Relaxed structures: Fm-3m TiC(100) on Pnma GdGaO3(001)

9 cells of TiC(100) on 2 of GdGaO3(001), with [02-1] along [110]; the film is strained by +2.6% and −3.0% in the plane and +0.3% along its normal. The learned potential PET-MAD placed the film on the substrate, for up to three pairs of terminations. DFT then relaxed up to 6 Å on each side of the interface, with the rest of the substrate held and the rest of the film rigid, and the same atoms of each slab alone.

The interface (54 C, 28 Ga, 28 Gd, 84 O and 54 Ti atoms), relaxed in r2SCAN+rVV10:
248
Lattice="5.5285 7.5784 0 -5.5285 7.5784 0 0 0 43.2" pbc="T T F"
O 1.833 3.613 6.512
O -3.697 7.754 6.516
O 1.831 7.754 6.516
O 1.833 11.192 6.512
O 0.12 5.685 6.931
O 0.12 13.263 6.931
Gd -3.099 5.685 7.321
Gd 2.43 5.686 7.321
Gd -2.604 9.476 7.286
Gd 2.924 9.476 7.286
Ga 0.165 3.82 7.417
Ga -5.364 7.55 7.42
Ga 0.164 7.55 7.42
Ga 0.165 11.398 7.417
O -0.311 1.896 7.6
O -0.311 9.475 7.6
O -1.626 4.176 8.367
O -1.625 7.19 8.367
O 3.904 7.19 8.367
O -1.626 11.754 8.367
O 1.075 4.144 9.077
O -4.451 7.218 9.075
O 1.078 7.218 9.075
O 1.075 11.723 9.077
O -2.99 9.472 9.429
O 2.538 9.472 9.429
Gd -0.375 5.683 9.854
Gd -0.375 13.261 9.854
Ga -2.75 3.797 9.976
Ga -2.749 7.571 9.975
Ga 2.779 7.571 9.975
Ga -2.75 11.376 9.976
Gd 0.343 1.895 10.086
Gd 0.343 9.473 10.086
O -2.554 5.684 10.537
O 2.974 5.684 10.537
O -1.121 3.35 11.032
O -1.12 8.017 11.031
O 4.408 8.017 11.031
O -1.121 10.929 11.032
O 1.659 3.397 11.567
O -3.869 7.97 11.567
O 1.659 7.97 11.567
O 1.659 10.975 11.567
O 0.166 5.684 12.087
O 0.166 13.262 12.087
Gd -2.416 9.473 12.526
Gd 3.112 9.473 12.526
Ga 0 0 12.614
Ga 0 3.789 12.614
Ga 0 7.578 12.614
Ga 0 11.367 12.614
Gd -3.112 5.684 12.703
Gd 2.416 5.684 12.703
O -0.166 1.895 13.142
O -0.166 9.473 13.142
O -1.659 4.181 13.662
O -1.659 7.186 13.662
O 3.869 7.186 13.662
O -1.659 11.76 13.662
O 1.105 4.181 14.209
O -4.423 7.186 14.209
O 1.105 7.186 14.209
O 1.105 11.76 14.209
O -2.93 9.473 14.729
O 2.598 9.473 14.729
Gd -0.348 5.684 15.169
Gd -0.348 13.262 15.169
Gd 0.348 1.895 15.345
Ga -2.764 3.789 15.257
Ga 2.764 3.789 15.257
Ga -2.764 7.578 15.257
Ga 2.764 7.578 15.257
Gd 0.348 9.473 15.345
O -2.598 5.684 15.784
O 2.93 5.684 15.784
O -1.105 3.397 16.304
O -1.105 7.97 16.304
O 4.423 7.97 16.304
O -1.105 10.975 16.304
O 1.659 3.397 16.852
O -3.869 7.97 16.852
O 1.659 7.97 16.852
O 1.659 10.975 16.852
O 0.166 5.684 17.372
O 0.166 13.262 17.372
Gd -2.416 9.473 17.811
Gd 3.112 9.473 17.811
Ga 0 0 17.899
Ga 0 3.789 17.899
Ga 0 7.578 17.899
Ga 0 11.367 17.899
Gd -3.112 5.684 17.988
Gd 2.416 5.684 17.988
O -0.166 1.895 18.427
O -0.166 9.473 18.427
O -1.641 11.768 18.889
O -1.641 4.19 18.963
O 3.882 7.145 18.969
O -1.664 7.224 18.956
O 1.123 11.781 19.448
O 1.1 4.195 19.54
O -4.424 7.196 19.496
O 1.107 7.154 19.468
O 2.603 9.426 20.038
O -2.992 9.54 20.03
Ga -2.715 11.374 20.392
Gd -0.355 5.692 20.536
Ga 2.741 7.531 20.547
Ga -2.774 7.631 20.547
Gd -0.303 13.283 20.483
Ga -2.748 3.767 20.554
Gd 0.336 9.435 20.589
Gd 0.282 1.82 20.76
O -2.59 5.694 21.023
O 2.88 5.589 21.069
O -1.138 10.973 21.51
O -1.122 3.392 21.592
O 4.384 7.766 21.575
O -1.106 7.976 21.568
O 1.443 7.821 22.05
O 1.509 10.983 21.969
O -3.81 8.074 22.113
O 1.353 3.342 22.621
O 0.391 13.375 22.823
Gd -2.371 9.632 23.046
O -0.17 5.694 23.05
Ga 0.052 11.482 23.106
Gd 2.143 5.445 23.207
Gd -2.828 6.001 23.222
Ga -0.058 7.671 23.301
Gd 2.678 9.416 23.255
Ga 4.923 7.314 23.406
Ga -0.387 3.565 23.456
O 0.246 9.626 23.748
O -0.591 1.59 23.82
O -2.219 3.929 23.921
O -1.589 11.88 23.895
O 3.087 7.248 23.956
O -1.787 7.777 24.02
C 0.331 7.608 25.817
C 0.867 11.855 25.812
Ti -0.576 1.348 25.897
C -0.273 3.475 25.854
Ti -2.524 3.897 25.885
C 2.097 5.128 25.887
C 4.677 6.802 25.911
Ti 2.456 7.251 25.894
C -4.009 8.487 25.919
C 2.701 9.359 25.869
Ti 0.557 9.734 25.872
Ti -1.274 12.233 25.865
Ti 0.003 5.542 26.014
C -2.241 5.952 25.974
Ti -1.934 8.048 25.968
C -1.639 10.127 25.963
Ti 1.811 3.015 26.085
Ti -4.357 6.377 26.1
C -0.648 1.348 28.074
C 1.809 3.018 28.103
Ti -0.35 3.435 28.102
C -2.486 3.848 28.087
Ti 2.143 5.14 28.106
C -0.028 5.549 28.071
Ti -2.178 5.957 28.11
C -4.337 6.376 28.112
Ti 4.565 6.81 28.089
C 2.449 7.23 28.065
Ti 0.282 7.654 28.09
C -1.858 8.056 28.123
Ti 2.737 9.346 28.052
C 0.578 9.748 28.052
Ti -1.548 10.161 28.096
Ti 0.88 11.833 28.112
C -1.262 12.276 28.08
Ti -4.03 8.494 28.151
C -0.338 3.443 30.246
C 2.121 5.122 30.245
C 4.58 6.809 30.25
Ti 2.429 7.237 30.248
C 0.287 7.647 30.238
C 2.735 9.328 30.247
C 0.89 11.852 30.238
Ti -0.652 1.334 30.256
Ti 1.815 3.022 30.27
Ti -2.484 3.856 30.25
Ti -0.022 5.541 30.261
C -2.177 5.957 30.264
Ti -4.335 6.38 30.271
Ti -1.867 8.066 30.257
C -4.022 8.489 30.252
Ti 0.593 9.746 30.258
C -1.566 10.172 30.261
Ti -1.257 12.274 30.253
C -0.641 1.331 32.425
C 1.816 3.015 32.425
Ti -0.336 3.437 32.416
C -2.484 3.857 32.425
Ti 2.121 5.121 32.416
C -0.027 5.541 32.425
Ti -2.179 5.963 32.416
C -4.327 6.383 32.425
Ti 4.578 6.805 32.416
C 2.43 7.225 32.425
Ti 0.279 7.647 32.416
C -1.87 8.067 32.425
Ti -4.021 8.49 32.416
Ti 2.736 9.332 32.416
C 0.587 9.751 32.425
Ti -1.564 10.174 32.416
Ti 0.893 11.858 32.416
C -1.255 12.277 32.425
Ti -0.643 1.331 34.562
Ti 1.815 3.015 34.562
C -0.336 3.436 34.58
Ti -2.485 3.857 34.562
C 2.121 5.12 34.58
Ti -0.028 5.541 34.562
C -2.179 5.962 34.58
Ti -4.328 6.383 34.562
C 4.578 6.804 34.58
Ti 2.429 7.225 34.562
C 0.278 7.646 34.58
Ti -1.871 8.067 34.562
C -4.021 8.488 34.58
C 2.735 9.33 34.58
Ti 0.586 9.752 34.562
C -1.564 10.172 34.58
C 0.893 11.856 34.58
Ti -1.257 12.278 34.562
Ti -0.335 3.435 36.654
Ti 2.122 5.119 36.654
Ti -2.178 5.961 36.654
Ti 4.579 6.803 36.654
Ti 0.279 7.645 36.654
Ti -4.021 8.487 36.654
Ti 2.736 9.329 36.654
Ti -1.564 10.171 36.654
Ti 0.893 11.856 36.654
C -0.643 1.332 36.755
C 1.814 3.016 36.755
C -2.486 3.858 36.755
C -0.028 5.542 36.755
C -4.328 6.384 36.755
C 2.429 7.226 36.755
C -1.871 8.068 36.755
C 0.586 9.752 36.755
C -1.257 12.278 36.755

The strained slab of Fm-3m TiC(100) alone (54 C and 54 Ti atoms), relaxed in r2SCAN+rVV10:
108
Lattice="5.5285 7.5784 0 -5.5285 7.5784 0 0 0 24" pbc="T T F"
C -0.332 3.436 6.567
C 2.125 5.12 6.567
C -2.174 5.962 6.567
C 4.583 6.804 6.567
C 0.283 7.646 6.567
C -4.017 8.488 6.567
C 2.74 9.331 6.567
C -1.56 10.172 6.567
C 0.897 11.857 6.567
Ti -0.637 1.331 6.666
Ti 1.82 3.015 6.666
Ti -2.48 3.857 6.666
Ti -0.022 5.541 6.666
Ti -4.322 6.383 6.666
Ti 2.435 7.225 6.666
Ti -1.865 8.067 6.666
Ti 0.592 9.751 6.666
Ti -1.251 12.277 6.666
C -0.637 1.331 8.744
C 1.82 3.015 8.744
C -2.48 3.857 8.744
C -0.023 5.541 8.744
C -4.323 6.383 8.744
C 2.434 7.225 8.744
C -1.866 8.067 8.744
C 0.591 9.751 8.744
C -1.252 12.278 8.744
Ti -0.33 3.436 8.775
Ti 2.127 5.12 8.775
Ti -2.173 5.962 8.775
Ti 4.584 6.804 8.775
Ti 0.284 7.646 8.775
Ti -4.016 8.488 8.775
Ti 2.741 9.33 8.775
Ti -1.559 10.172 8.775
Ti 0.898 11.857 8.775
Ti -0.637 1.331 10.924
Ti 1.82 3.015 10.924
C -0.33 3.436 10.91
Ti -2.48 3.857 10.924
C 2.127 5.12 10.91
Ti -0.023 5.541 10.924
C -2.173 5.962 10.91
Ti -4.323 6.383 10.924
C 4.584 6.804 10.91
Ti 2.434 7.225 10.924
C 0.284 7.646 10.91
Ti -1.866 8.067 10.924
C -4.016 8.488 10.91
C 2.741 9.33 10.91
Ti 0.591 9.751 10.924
C -1.559 10.172 10.91
C 0.898 11.856 10.91
Ti -1.252 12.277 10.924
C -0.636 1.33 13.088
C 1.821 3.014 13.088
Ti -0.331 3.437 13.079
C -2.479 3.856 13.088
Ti 2.126 5.121 13.079
C -0.022 5.54 13.088
Ti -2.174 5.963 13.079
C -4.322 6.382 13.088
Ti 4.583 6.805 13.079
C 2.435 7.224 13.088
Ti 0.284 7.647 13.079
C -1.865 8.066 13.088
Ti -4.016 8.489 13.079
Ti 2.741 9.331 13.079
C 0.592 9.751 13.088
Ti -1.559 10.173 13.079
Ti 0.898 11.857 13.079
C -1.25 12.277 13.088
Ti -0.637 1.33 15.225
Ti 1.82 3.015 15.225
C -0.331 3.435 15.242
Ti -2.48 3.857 15.225
C 2.126 5.119 15.242
Ti -0.023 5.541 15.225
C -2.174 5.962 15.242
Ti -4.323 6.383 15.225
C 4.583 6.804 15.242
Ti 2.434 7.225 15.225
C 0.283 7.646 15.242
Ti -1.866 8.067 15.225
C -4.016 8.488 15.242
C 2.74 9.33 15.242
Ti 0.591 9.751 15.225
C -1.559 10.172 15.242
C 0.898 11.856 15.242
Ti -1.252 12.277 15.225
Ti -0.33 3.434 17.316
Ti 2.127 5.119 17.316
Ti -2.173 5.961 17.316
Ti 4.584 6.803 17.316
Ti 0.284 7.645 17.316
Ti -4.016 8.487 17.316
Ti 2.741 9.329 17.316
Ti -1.559 10.171 17.316
Ti 0.898 11.855 17.316
C -0.638 1.331 17.418
C 1.819 3.015 17.418
C -2.481 3.857 17.418
C -0.023 5.541 17.418
C -4.323 6.383 17.418
C 2.434 7.225 17.418
C -1.866 8.067 17.418
C 0.591 9.751 17.418
C -1.252 12.277 17.418
